Relaxed structures from a DFT study of Sn on Te's site in free-standing monolayer 2H-MoTe2

They can include metastable forms and reference structures, such as a clean host or a free molecule. Learned potentials proposed many of the starting structures, and made any amorphous part.

A slab (Mo36SnTe71, charge -1, net moment 1 μB), relaxed in r2SCAN+rVV10:
108
Lattice="21.2375 0 0 -10.6187 18.3922 0 0 0 20" pbc="T T F"
Te 3.562 2.032 8.188
Te 7.084 2.039 8.208
Te 10.619 2.04 8.214
Te 14.154 2.039 8.205
Te 17.675 2.032 8.186
Te -1.769 5.14 8.186
Te 1.775 5.141 8.188
Te 5.303 5.102 8.226
Te 8.849 5.104 8.209
Te 12.393 5.105 8.208
Te 15.94 5.105 8.222
Te -3.539 8.185 8.204
Te 0.002 8.181 8.218
Te 3.542 8.182 8.207
Te 7.078 8.17 8.21
Te 10.62 8.171 8.213
Te 14.162 8.173 8.207
Te -5.31 11.243 8.213
Te -1.77 11.247 8.205
Te 1.769 11.245 8.206
Te 5.308 11.238 8.215
Te 8.848 11.238 8.209
Te 12.388 11.24 8.209
Te -7.077 14.302 8.207
Te -3.541 14.308 8.206
Te -0.002 14.308 8.211
Te 3.537 14.304 8.207
Te 7.072 14.298 8.208
Te 10.616 14.312 8.225
Te -8.83 17.354 8.187
Te -5.313 17.371 8.222
Te -1.771 17.37 8.207
Te 1.769 17.368 8.207
Te 5.31 17.368 8.221
Te 8.825 17.355 8.188
Te 0 2.047 8.306
Mo 3.53 0.003 10.008
Mo 7.089 0.001 10.005
Mo 14.147 0 10.004
Mo 17.701 0.003 10.008
Mo 5.315 3.04 10.005
Mo 15.923 3.042 10.002
Mo 1.857 3.119 9.981
Mo 8.848 3.062 10.005
Mo 12.393 3.062 10.004
Mo 19.381 3.118 9.98
Mo 0.003 6.133 10.007
Mo 7.087 6.13 10.005
Mo 10.622 6.122 10.002
Mo 14.156 6.133 10.001
Mo -3.521 6.153 10.001
Mo 3.525 6.15 10.005
Mo -5.307 9.196 10.003
Mo -1.776 9.211 10.002
Mo 1.779 9.21 10.004
Mo 5.31 9.193 10.006
Mo 8.846 9.195 10.003
Mo 12.395 9.197 10.001
Mo -7.082 12.264 10.004
Mo -3.535 12.269 10.002
Mo -0.001 12.263 10.002
Mo 3.533 12.265 10.004
Mo 7.079 12.26 10.006
Mo 10.617 12.253 10.004
Mo -8.829 15.332 10.004
Mo -5.309 15.316 10.005
Mo -1.774 15.33 10.003
Mo 1.771 15.328 10.003
Mo 5.303 15.313 10.005
Mo 8.823 15.331 10.004
Mo 10.616 18.294 9.98
Mo -0.001 18.383 10.003
Sn 0.001 2.046 11.707
Te 3.531 2.039 11.814
Te 7.081 2.038 11.805
Te 10.621 2.039 11.794
Te 14.159 2.039 11.803
Te 17.704 2.041 11.812
Te -1.761 5.112 11.81
Te 1.764 5.112 11.812
Te 5.303 5.103 11.785
Te 8.851 5.105 11.799
Te 12.394 5.106 11.797
Te 15.941 5.105 11.78
Te -3.536 8.182 11.801
Te 0.001 8.183 11.789
Te 3.538 8.18 11.804
Te 7.08 8.17 11.799
Te 10.622 8.171 11.791
Te 14.162 8.173 11.796
Te -5.308 11.242 11.793
Te -1.77 11.247 11.798
Te 1.768 11.246 11.8
Te 5.307 11.239 11.795
Te 8.849 11.237 11.799
Te 12.388 11.239 11.798
Te -7.078 14.305 11.804
Te -3.54 14.307 11.8
Te -0.002 14.307 11.793
Te 3.535 14.304 11.801
Te 7.073 14.302 11.804
Te 10.616 14.313 11.783
Te -8.853 17.377 11.812
Te -5.312 17.37 11.79
Te -1.77 17.368 11.8
Te 1.768 17.367 11.8
Te 5.308 17.368 11.79
Te 8.846 17.377 11.812

A slab (Mo36SnTe71, charge -1, net moment 1 μB), relaxed in r2SCAN+rVV10:
108
Lattice="21.2375 0 0 -10.6187 18.3922 0 0 0 20" pbc="T T F"
Te 0.006 2.049 8.033
Te 3.557 2.049 8.093
Te 7.086 2.044 8.134
Te 10.619 2.041 8.141
Te 14.151 2.038 8.129
Te 17.679 2.03 8.078
Te -1.756 5.085 8.117
Te 1.783 5.118 8.097
Te 5.319 5.114 8.127
Te 8.856 5.11 8.141
Te 12.395 5.108 8.142
Te 15.938 5.102 8.135
Te -3.534 8.164 8.14
Te 0.003 8.169 8.132
Te 3.543 8.179 8.134
Te 7.084 8.18 8.142
Te 10.625 8.179 8.148
Te 14.166 8.173 8.149
Te -1.773 11.235 8.143
Te 1.766 11.237 8.137
Te 5.309 11.24 8.141
Te 8.852 11.247 8.143
Te 12.392 11.248 8.149
Te -7.084 14.316 8.14
Te -3.544 14.304 8.143
Te -0.008 14.299 8.14
Te 3.528 14.297 8.132
Te 7.072 14.302 8.129
Te 10.618 14.319 8.135
Te -8.862 17.396 8.117
Te -5.31 17.374 8.131
Te -1.772 17.366 8.136
Te 1.757 17.363 8.132
Te 5.287 17.358 8.117
Te 8.827 17.362 8.078
Te -5.31 11.239 8.15
Mo 21.164 0.071 9.844
Mo 19.488 2.968 9.846
Mo 3.545 0.035 9.908
Mo 7.08 -0.001 9.926
Mo 15.94 3.045 9.911
Mo 1.757 3.052 9.855
Mo 5.307 3.068 9.913
Mo 8.851 3.065 9.932
Mo 12.392 3.061 9.932
Mo -3.523 6.111 9.919
Mo 0.029 6.115 9.91
Mo 3.542 6.127 9.913
Mo 7.085 6.133 9.93
Mo 10.625 6.131 9.937
Mo 14.168 6.123 9.934
Mo -5.299 9.19 9.94
Mo -1.765 9.188 9.932
Mo 1.77 9.195 9.928
Mo 5.309 9.197 9.933
Mo 8.852 9.203 9.938
Mo 12.395 9.2 9.941
Mo -7.079 12.274 9.94
Mo -3.538 12.261 9.939
Mo -0.002 12.257 9.935
Mo 3.534 12.26 9.932
Mo 7.078 12.267 9.933
Mo 10.617 12.276 9.935
Mo -5.313 15.335 9.931
Mo -1.773 15.326 9.934
Mo 1.763 15.322 9.929
Mo 5.298 15.321 9.92
Mo 8.838 15.348 9.911
Mo -8.857 15.353 9.919
Mo -0.004 18.386 9.931
Mo 3.528 18.385 9.92
Mo 7.071 18.389 9.89
Te 7.065 2.045 11.717
Te 10.62 2.039 11.724
Te 14.174 2.035 11.714
Te 17.748 2.016 11.697
Te 3.494 2.063 11.699
Te -1.724 5.013 11.672
Te 1.765 5.054 11.697
Te 5.304 5.105 11.711
Te 8.85 5.108 11.727
Te 12.398 5.103 11.727
Te 15.952 5.084 11.713
Te -3.522 8.145 11.724
Te 0.006 8.148 11.714
Te 3.534 8.159 11.719
Te 7.079 8.175 11.727
Te 10.623 8.177 11.73
Te 14.168 8.167 11.73
Te -5.309 11.24 11.731
Te -1.769 11.229 11.728
Te 1.768 11.232 11.726
Te 5.308 11.242 11.725
Te 8.849 11.252 11.729
Te 12.387 11.253 11.73
Te -7.095 14.336 11.724
Te -3.547 14.31 11.728
Te -0.004 14.302 11.726
Te 3.537 14.305 11.722
Te 7.081 14.324 11.714
Te 10.61 14.34 11.713
Te -5.327 17.388 11.713
Te -1.777 17.371 11.726
Te 1.768 17.367 11.722
Te 5.313 17.373 11.701
Te 8.85 17.43 11.696
Te -8.908 17.462 11.67
Sn 0.03 2.058 11.967

A slab (Mo36SnTe71, charge -1, net moment 1 μB), relaxed in HSE06:
108
Lattice="21.0747 0 0 -10.5374 18.2512 0 0 0 20" pbc="T T F"
Te 3.544 2.017 8.189
Te 7.037 2.023 8.222
Te 10.537 2.026 8.241
Te 14.037 2.023 8.222
Te 17.53 2.017 8.19
Te -1.763 5.104 8.191
Te 1.762 5.104 8.19
Te 5.263 5.067 8.244
Te 8.781 5.069 8.233
Te 12.293 5.069 8.233
Te 15.811 5.067 8.245
Te -3.515 8.126 8.223
Te 0 8.118 8.24
Te 3.514 8.126 8.222
Te 7.024 8.113 8.233
Te 10.537 8.113 8.244
Te 14.051 8.113 8.233
Te -5.266 11.155 8.241
Te -1.755 11.16 8.229
Te 1.754 11.16 8.229
Te 5.266 11.156 8.24
Te 8.78 11.155 8.233
Te 12.295 11.155 8.233
Te -7.014 14.187 8.222
Te -3.507 14.194 8.229
Te 0 14.196 8.238
Te 3.506 14.194 8.228
Te 7.014 14.188 8.222
Te 10.537 14.202 8.244
Te -8.755 17.215 8.189
Te -5.264 17.235 8.239
Te -1.752 17.234 8.228
Te 1.752 17.234 8.229
Te 5.264 17.235 8.239
Te 8.755 17.216 8.19
Te 0 2.029 8.308
Mo 3.503 0.006 10.006
Mo 7.042 0.003 10.016
Mo 14.033 0.004 10.016
Mo 17.571 0.006 10.006
Mo 5.279 3.013 10.008
Mo 8.777 3.042 10.021
Mo 12.297 3.042 10.021
Mo 15.795 3.013 10.008
Mo 1.85 3.096 9.972
Mo 19.225 3.096 9.973
Mo -3.493 6.108 10.009
Mo 0 6.074 10.007
Mo 3.492 6.108 10.008
Mo 7.032 6.089 10.018
Mo 10.537 6.077 10.023
Mo 14.042 6.088 10.019
Mo -5.267 9.123 10.022
Mo -1.767 9.139 10.017
Mo 1.767 9.139 10.016
Mo 5.266 9.123 10.021
Mo 8.774 9.13 10.023
Mo 12.3 9.13 10.023
Mo -7.027 12.171 10.021
Mo -3.503 12.173 10.021
Mo 0 12.165 10.021
Mo 3.503 12.174 10.021
Mo 7.026 12.171 10.02
Mo 10.537 12.16 10.019
Mo -8.75 15.216 10.008
Mo -5.263 15.194 10.016
Mo -1.759 15.212 10.021
Mo 1.759 15.211 10.021
Mo 5.262 15.194 10.016
Mo 8.75 15.216 10.008
Mo 10.538 18.143 9.972
Mo 0 18.241 10.021
Sn 0.001 2.027 11.69
Te 3.507 2.026 11.804
Te 7.025 2.024 11.809
Te 10.537 2.026 11.802
Te 14.049 2.024 11.81
Te 17.567 2.026 11.805
Te -1.751 5.066 11.805
Te 1.751 5.067 11.804
Te 5.255 5.063 11.779
Te 8.777 5.069 11.809
Te 12.296 5.068 11.81
Te 15.819 5.062 11.78
Te -3.509 8.114 11.81
Te 0 8.108 11.786
Te 3.508 8.115 11.809
Te 7.021 8.111 11.809
Te 10.537 8.113 11.802
Te 14.053 8.11 11.81
Te -5.266 11.156 11.802
Te -1.755 11.155 11.811
Te 1.755 11.155 11.81
Te 5.266 11.156 11.802
Te 8.781 11.158 11.809
Te 12.293 11.158 11.809
Te -7.021 14.198 11.809
Te -3.511 14.197 11.811
Te 0 14.196 11.803
Te 3.51 14.197 11.81
Te 7.021 14.198 11.809
Te 10.537 14.212 11.779
Te -8.781 17.244 11.804
Te -5.272 17.24 11.784
Te -1.756 17.236 11.81
Te 1.756 17.236 11.81
Te 5.272 17.24 11.785
Te 8.782 17.245 11.804

A slab (Mo36SnTe71, charge -1, net moment 1 μB), relaxed in HSE06:
108
Lattice="21.0747 0 0 -10.5374 18.2512 0 0 0 20" pbc="T T F"
Te 0.004 2.03 8.036
Te 3.53 2.036 8.095
Te 7.032 2.029 8.133
Te 10.538 2.027 8.138
Te 14.042 2.024 8.127
Te 17.539 2.013 8.074
Te -1.742 5.05 8.114
Te 1.772 5.08 8.095
Te 5.282 5.077 8.124
Te 8.791 5.073 8.14
Te 12.301 5.071 8.141
Te 15.816 5.065 8.132
Te -3.506 8.104 8.139
Te 0.003 8.108 8.131
Te 3.517 8.117 8.132
Te 7.032 8.119 8.14
Te 10.546 8.117 8.147
Te 14.058 8.112 8.148
Te -1.76 11.15 8.143
Te -5.269 11.153 8.15
Te 1.751 11.152 8.135
Te 5.268 11.154 8.138
Te 8.785 11.16 8.141
Te 12.297 11.161 8.149
Te -7.029 14.206 8.14
Te -3.518 14.195 8.143
Te -0.009 14.19 8.138
Te 3.499 14.187 8.129
Te 7.018 14.191 8.128
Te 10.538 14.207 8.133
Te -5.27 17.242 8.131
Te -1.76 17.234 8.135
Te 1.742 17.23 8.129
Te 5.241 17.222 8.109
Te 8.757 17.225 8.074
Te -8.791 17.261 8.116
Mo 21 0.061 9.834
Mo 19.333 2.949 9.834
Mo 3.52 0.036 9.901
Mo 7.026 -0.001 9.919
Mo 1.744 3.034 9.851
Mo 5.269 3.05 9.904
Mo 8.785 3.043 9.924
Mo 12.297 3.039 9.922
Mo 15.818 3.025 9.9
Mo -3.497 6.066 9.91
Mo 0.033 6.071 9.901
Mo 3.52 6.081 9.904
Mo 7.033 6.089 9.921
Mo 10.545 6.085 9.929
Mo 14.06 6.077 9.926
Mo -5.259 9.121 9.933
Mo -1.75 9.118 9.924
Mo 1.756 9.126 9.918
Mo 5.271 9.128 9.924
Mo 8.786 9.133 9.929
Mo 12.301 9.13 9.934
Mo -7.024 12.179 9.933
Mo -3.512 12.168 9.931
Mo -0.002 12.164 9.926
Mo 3.506 12.166 9.922
Mo 7.024 12.172 9.923
Mo 10.536 12.18 9.926
Mo -8.789 15.232 9.911
Mo -5.273 15.219 9.924
Mo -1.76 15.21 9.926
Mo 1.749 15.205 9.92
Mo 5.255 15.204 9.909
Mo 8.773 15.228 9.901
Mo -0.005 18.247 9.922
Mo 3.501 18.242 9.908
Mo 7.007 18.241 9.878
Te 7.012 2.032 11.7
Te 10.539 2.025 11.708
Te 14.067 2.019 11.695
Te 17.609 1.997 11.678
Te 3.472 2.051 11.685
Te -1.711 4.979 11.656
Te 1.756 5.022 11.684
Te 15.83 5.046 11.697
Te 5.266 5.069 11.696
Te 8.784 5.07 11.711
Te 12.304 5.064 11.712
Te -3.495 8.083 11.709
Te 0.008 8.088 11.698
Te 3.509 8.099 11.701
Te 7.026 8.114 11.711
Te 10.542 8.115 11.716
Te 14.06 8.105 11.715
Te -1.755 11.144 11.713
Te 1.755 11.147 11.71
Te -5.268 11.154 11.716
Te 5.267 11.156 11.708
Te 8.781 11.166 11.713
Te 12.293 11.166 11.715
Te -7.04 14.225 11.709
Te -3.52 14.201 11.713
Te -0.004 14.193 11.71
Te 3.509 14.195 11.704
Te 7.026 14.215 11.696
Te 10.529 14.229 11.698
Te -1.763 17.239 11.71
Te 1.754 17.235 11.704
Te 5.268 17.237 11.685
Te -8.837 17.323 11.656
Te -5.285 17.256 11.699
Te 8.777 17.293 11.679
Sn 0.025 2.043 11.964

A slab (Mo36SnTe71, charge -2), relaxed in r2SCAN+rVV10:
108
Lattice="21.2375 0 0 -10.6187 18.3922 0 0 0 20" pbc="T T F"
Te 0.002 2.046 8.098
Te 3.542 2.03 8.116
Te 7.075 2.036 8.126
Te 10.619 2.039 8.122
Te 14.165 2.037 8.123
Te 17.697 2.031 8.111
Te -1.757 5.119 8.113
Te 1.762 5.123 8.112
Te 5.299 5.102 8.124
Te 8.845 5.102 8.124
Te 12.395 5.102 8.122
Te 15.943 5.102 8.121
Te -3.532 8.176 8.122
Te 0.002 8.185 8.115
Te 3.535 8.176 8.124
Te 7.074 8.172 8.125
Te 10.619 8.173 8.122
Te 14.166 8.173 8.123
Te -5.309 11.243 8.123
Te -1.769 11.245 8.12
Te 1.768 11.245 8.12
Te 5.308 11.242 8.124
Te 8.847 11.246 8.126
Te 12.389 11.247 8.126
Te -7.079 14.312 8.128
Te -3.539 14.307 8.122
Te -0.001 14.307 8.118
Te 3.537 14.306 8.121
Te 7.077 14.312 8.127
Te 10.618 14.319 8.128
Te -8.837 17.375 8.118
Te -5.306 17.367 8.122
Te -1.77 17.367 8.121
Te 1.769 17.367 8.12
Te 5.306 17.367 8.119
Te 8.838 17.378 8.119
Mo 0.004 0.019 9.879
Mo -1.758 3.058 9.874
Mo 1.759 3.065 9.874
Mo 5.306 3.058 9.913
Mo 8.849 3.057 9.916
Mo 12.391 3.057 9.914
Mo 15.934 3.059 9.91
Mo -3.531 6.133 9.909
Mo 3.534 6.134 9.911
Mo 7.075 6.126 9.914
Mo 10.62 6.126 9.912
Mo 14.166 6.126 9.911
Mo 0.003 6.157 9.914
Mo -5.303 9.2 9.914
Mo -1.763 9.208 9.913
Mo 1.765 9.208 9.914
Mo 5.305 9.2 9.916
Mo 8.848 9.197 9.914
Mo 12.392 9.196 9.913
Mo -7.075 12.265 9.918
Mo -3.537 12.265 9.915
Mo -0.001 12.269 9.913
Mo 3.535 12.265 9.915
Mo 7.074 12.265 9.918
Mo 10.618 12.268 9.916
Mo -8.846 15.334 9.916
Mo -5.301 15.327 9.918
Mo -1.767 15.325 9.915
Mo 1.765 15.325 9.914
Mo 5.299 15.327 9.917
Mo 8.843 15.334 9.915
Mo -7.062 18.382 9.919
Mo -3.535 18.382 9.917
Mo 0 18.386 9.914
Mo 3.535 18.382 9.915
Mo 7.06 18.386 9.917
Te 3.488 2.044 11.701
Te 7.067 2.037 11.708
Te 10.62 2.038 11.706
Te 14.172 2.038 11.705
Te 17.749 2.045 11.701
Te -1.74 5.07 11.696
Te 1.744 5.072 11.699
Te 5.294 5.1 11.703
Te 8.846 5.104 11.704
Te 12.396 5.104 11.702
Te 15.947 5.1 11.701
Te -3.528 8.168 11.705
Te 0.001 8.181 11.711
Te 3.53 8.169 11.707
Te 7.075 8.171 11.705
Te 10.62 8.172 11.703
Te 14.165 8.171 11.702
Te -5.306 11.241 11.708
Te -1.769 11.244 11.707
Te 1.767 11.244 11.708
Te 5.306 11.242 11.709
Te 8.848 11.244 11.706
Te 12.389 11.243 11.706
Te -7.082 14.317 11.71
Te -3.537 14.305 11.71
Te -0.001 14.306 11.709
Te 3.535 14.306 11.709
Te 7.079 14.318 11.71
Te 10.617 14.324 11.707
Te -8.873 17.416 11.704
Te -5.308 17.369 11.714
Te -1.768 17.367 11.709
Te 1.769 17.368 11.708
Te 5.307 17.37 11.712
Te 8.872 17.418 11.7
Sn 0.002 2.05 11.902

A slab (Mo36SnTe71, charge -2), relaxed in HSE06:
108
Lattice="21.0747 0 0 -10.5374 18.2512 0 0 0 20" pbc="T T F"
Te 0.001 2.029 8.108
Te 3.526 2.014 8.128
Te 17.547 2.014 8.126
Te -1.75 5.09 8.129
Te 1.751 5.092 8.126
Te -8.76 17.232 8.126
Te 8.762 17.234 8.128
Te 7.03 2.022 8.161
Te 10.538 2.025 8.171
Te 14.045 2.022 8.162
Te 5.264 5.068 8.157
Te 8.78 5.067 8.173
Te 12.295 5.067 8.173
Te 15.811 5.068 8.158
Te -3.508 8.12 8.162
Te 0 8.128 8.151
Te 3.509 8.121 8.161
Te 7.021 8.114 8.173
Te 10.538 8.113 8.177
Te 14.054 8.113 8.174
Te -5.264 11.156 8.171
Te -1.754 11.162 8.167
Te 1.754 11.162 8.167
Te 5.265 11.157 8.171
Te 8.779 11.157 8.173
Te 12.297 11.157 8.173
Te -7.015 14.195 8.161
Te -3.504 14.195 8.167
Te 0.001 14.197 8.168
Te 3.505 14.195 8.167
Te 7.016 14.196 8.161
Te 10.538 14.202 8.157
Te -5.255 17.231 8.151
Te -1.75 17.233 8.167
Te 1.751 17.233 8.167
Te 5.256 17.231 8.151
Mo 0.003 0.003 9.873
Mo -1.755 3.039 9.873
Mo 1.754 3.044 9.873
Mo 5.268 3.034 9.931
Mo 15.807 3.034 9.932
Mo -3.505 6.088 9.932
Mo 0.001 6.105 9.927
Mo 3.505 6.089 9.931
Mo -1.751 9.136 9.947
Mo 1.752 9.137 9.947
Mo -8.773 15.215 9.931
Mo -5.257 15.209 9.947
Mo 5.258 15.21 9.947
Mo 8.774 15.215 9.931
Mo -7.008 18.241 9.927
Mo -3.506 18.243 9.947
Mo 3.507 18.243 9.947
Mo 7.007 18.244 9.927
Mo 8.781 3.036 9.955
Mo 12.294 3.036 9.955
Mo 7.02 6.082 9.951
Mo 10.538 6.082 9.959
Mo 14.055 6.081 9.951
Mo -5.262 9.13 9.955
Mo 5.263 9.13 9.954
Mo 8.779 9.128 9.958
Mo 12.296 9.128 9.959
Mo -7.019 12.172 9.955
Mo -3.507 12.171 9.956
Mo 0.001 12.174 9.956
Mo 3.508 12.171 9.956
Mo 7.019 12.172 9.954
Mo 10.538 12.175 9.95
Mo -1.751 15.208 9.956
Mo 1.752 15.208 9.956
Mo 0 18.247 9.956
Te 3.459 2.028 11.7
Te 7.006 2.024 11.73
Te 10.537 2.025 11.741
Te 14.068 2.024 11.73
Te 17.615 2.028 11.703
Te -1.728 5.024 11.7
Te 1.73 5.026 11.702
Te 5.245 5.057 11.719
Te 8.773 5.066 11.738
Te 12.302 5.066 11.739
Te 15.83 5.057 11.72
Te -3.498 8.099 11.731
Te 0 8.105 11.728
Te 3.499 8.099 11.73
Te 7.017 8.108 11.738
Te 10.538 8.113 11.742
Te 14.059 8.108 11.738
Te -5.265 11.157 11.741
Te -1.754 11.153 11.74
Te 1.755 11.153 11.74
Te 5.266 11.157 11.741
Te 8.781 11.164 11.738
Te 12.294 11.164 11.738
Te -7.029 14.215 11.73
Te -3.512 14.199 11.74
Te 0.001 14.197 11.745
Te 3.514 14.199 11.74
Te 7.03 14.215 11.73
Te 10.538 14.224 11.719
Te -5.274 17.242 11.727
Te -1.758 17.237 11.74
Te 1.759 17.237 11.74
Te 5.275 17.242 11.728
Te -8.806 17.284 11.702
Te 8.808 17.285 11.699
Sn 0.001 2.028 11.892

A slab (Mo36SnTe71, charge +2), relaxed in HSE06:
108
Lattice="21.0747 0 0 -10.5374 18.2512 0 0 0 20" pbc="T T F"
Te 0 2.028 7.836
Te 3.49 2.06 8.016
Te 17.585 2.06 8.017
Te -1.773 5.034 8.017
Te 1.773 5.034 8.016
Te -8.821 17.24 8.017
Te 8.821 17.24 8.017
Te 7.023 2.04 8.073
Te 10.537 2.035 8.096
Te 14.051 2.04 8.073
Te 5.276 5.074 8.08
Te 8.785 5.074 8.087
Te 12.29 5.074 8.087
Te 15.798 5.074 8.079
Te -3.523 8.104 8.073
Te 0 8.095 8.079
Te 3.522 8.103 8.073
Te 7.031 8.112 8.087
Te 10.537 8.111 8.098
Te 14.043 8.112 8.087
Te -5.276 11.149 8.095
Te -1.76 11.147 8.078
Te 1.76 11.147 8.078
Te 5.275 11.149 8.096
Te 8.784 11.147 8.087
Te 12.291 11.147 8.087
Te -7.037 14.19 8.073
Te -3.52 14.194 8.078
Te 0 14.195 8.091
Te 3.519 14.194 8.078
Te 7.036 14.19 8.073
Te 10.537 14.186 8.079
Te -5.283 17.245 8.079
Te -1.759 17.243 8.078
Te 1.759 17.243 8.078
Te 5.283 17.245 8.079
Mo 3.427 0.049 9.81
Mo 17.648 0.049 9.811
Mo 0 0.161 9.752
Mo -1.617 2.961 9.751
Mo 1.618 2.961 9.75
Mo 0 5.985 9.81
Mo 7.014 0.019 9.862
Mo 14.061 0.019 9.862
Mo 5.228 3.033 9.851
Mo 15.846 3.034 9.85
Mo 8.765 3.051 9.878
Mo 12.309 3.052 9.878
Mo -3.487 6.053 9.85
Mo 3.486 6.052 9.851
Mo 7.028 6.085 9.877
Mo 10.537 6.08 9.885
Mo 14.047 6.084 9.877
Mo -1.768 9.106 9.861
Mo 1.768 9.106 9.862
Mo 5.269 9.106 9.878
Mo 8.779 9.127 9.885
Mo 12.296 9.126 9.884
Mo 15.805 9.107 9.878
Mo -3.511 12.168 9.872
Mo 0 12.15 9.869
Mo 3.511 12.168 9.872
Mo 7.041 12.175 9.878
Mo 10.537 12.164 9.877
Mo 14.033 12.175 9.877
Mo -8.795 15.246 9.85
Mo -5.291 15.208 9.861
Mo -1.771 15.217 9.869
Mo 1.771 15.217 9.869
Mo 5.291 15.208 9.862
Mo 8.795 15.247 9.85
Mo 0 18.249 9.872
Te 3.406 2.029 11.607
Te 17.669 2.03 11.607
Te -1.705 4.977 11.606
Te 1.704 4.976 11.607
Te 5.256 5.062 11.647
Te 15.818 5.062 11.647
Te 0 8.049 11.612
Te 0 14.195 11.647
Te 10.537 14.209 11.647
Te -8.836 17.327 11.606
Te -5.323 17.268 11.612
Te 5.323 17.268 11.613
Te 8.837 17.328 11.607
Te 6.993 2.033 11.657
Te 10.537 2.03 11.657
Te 14.082 2.034 11.656
Te 8.777 5.069 11.675
Te 12.297 5.069 11.675
Te -3.502 8.081 11.657
Te 3.502 8.081 11.657
Te 7.023 8.108 11.675
Te 10.537 8.111 11.673
Te 14.052 8.108 11.675
Te -1.757 11.137 11.657
Te 1.756 11.137 11.657
Te -5.271 11.152 11.657
Te 5.271 11.152 11.657
Te 8.783 11.156 11.675
Te 12.292 11.156 11.675
Te -7.046 14.219 11.656
Te -3.527 14.203 11.657
Te 3.526 14.203 11.657
Te 7.046 14.219 11.656
Te -1.77 17.245 11.657
Te 1.77 17.245 11.657
Sn 0.005 2.035 12.164

A slab (Mo36SnTe71, net moment 2 μB), relaxed in HSE06:
108
Lattice="21.0747 0 0 -10.5374 18.2512 0 0 0 20" pbc="T T F"
Te 3.51 2.027 8.216
Te 7.023 2.029 8.234
Te 10.538 2.03 8.25
Te 14.052 2.03 8.235
Te 17.567 2.031 8.22
Te -1.764 5.103 8.177
Te 1.762 5.101 8.178
Te 5.261 5.067 8.248
Te 8.779 5.067 8.241
Te 12.295 5.067 8.24
Te 15.811 5.068 8.247
Te -3.517 8.122 8.225
Te 0 8.122 8.237
Te 3.517 8.121 8.225
Te 7.025 8.108 8.234
Te 10.537 8.105 8.245
Te 14.049 8.109 8.233
Te 8.78 11.146 8.233
Te 12.294 11.145 8.232
Te -5.267 11.153 8.24
Te -1.756 11.163 8.227
Te 1.758 11.163 8.228
Te 5.269 11.153 8.241
Te -7.019 14.184 8.23
Te -3.51 14.198 8.23
Te 0.002 14.203 8.242
Te 3.513 14.2 8.232
Te 7.022 14.186 8.231
Te 10.538 14.185 8.241
Te -8.765 17.208 8.193
Te -5.274 17.239 8.248
Te -1.756 17.242 8.238
Te 1.759 17.243 8.238
Te 8.771 17.212 8.199
Te 0 2.023 8.257
Te 5.279 17.242 8.25
Mo 7.028 0.008 10.026
Mo 14.049 0.009 10.027
Mo 5.261 3.026 10.021
Mo 8.771 3.042 10.031
Mo 12.304 3.043 10.031
Mo 15.813 3.03 10.022
Mo -1.755 3.121 9.976
Mo 1.756 3.113 9.97
Mo -3.487 6.096 10.013
Mo -0.004 6.062 10.002
Mo 3.485 6.095 10.013
Mo 7.025 6.087 10.026
Mo 10.537 6.074 10.029
Mo 14.048 6.088 10.025
Mo -1.768 9.139 10.014
Mo 1.768 9.138 10.015
Mo 5.269 9.119 10.023
Mo 8.775 9.123 10.026
Mo 12.299 9.123 10.025
Mo 15.805 9.119 10.022
Mo -3.506 12.174 10.021
Mo 0.001 12.166 10.02
Mo 3.507 12.175 10.022
Mo 7.03 12.165 10.024
Mo 10.538 12.151 10.021
Mo 14.045 12.164 10.022
Mo -8.768 15.207 10.014
Mo -5.268 15.197 10.021
Mo -1.762 15.215 10.024
Mo 1.764 15.215 10.025
Mo 5.271 15.199 10.023
Mo 8.771 15.207 10.016
Mo -7.063 18.241 10.016
Mo 0.001 18.247 10.029
Mo 7.065 18.247 10.02
Mo 10.546 18.175 9.99
Sn -0.006 1.956 11.804
Te 3.468 2.031 11.793
Te 7.012 2.028 11.82
Te 10.537 2.028 11.811
Te 14.062 2.029 11.82
Te 17.605 2.038 11.796
Te -1.735 5.082 11.818
Te 1.731 5.077 11.813
Te 5.252 5.069 11.795
Te 8.776 5.069 11.818
Te 12.298 5.07 11.818
Te 15.821 5.072 11.796
Te -3.509 8.115 11.808
Te 0 8.11 11.782
Te 3.508 8.114 11.809
Te 7.022 8.11 11.816
Te 10.537 8.109 11.809
Te 14.053 8.111 11.815
Te 8.781 11.149 11.814
Te 12.294 11.149 11.813
Te -5.266 11.153 11.803
Te -1.755 11.157 11.809
Te 1.756 11.157 11.81
Te 5.267 11.153 11.805
Te -7.024 14.19 11.81
Te -3.513 14.197 11.814
Te 0.001 14.198 11.805
Te 3.515 14.198 11.815
Te 7.026 14.191 11.812
Te 10.539 14.189 11.793
Te -8.783 17.222 11.823
Te -5.281 17.239 11.794
Te -1.759 17.239 11.816
Te 1.761 17.24 11.816
Te 5.284 17.242 11.796
Te 8.791 17.225 11.821
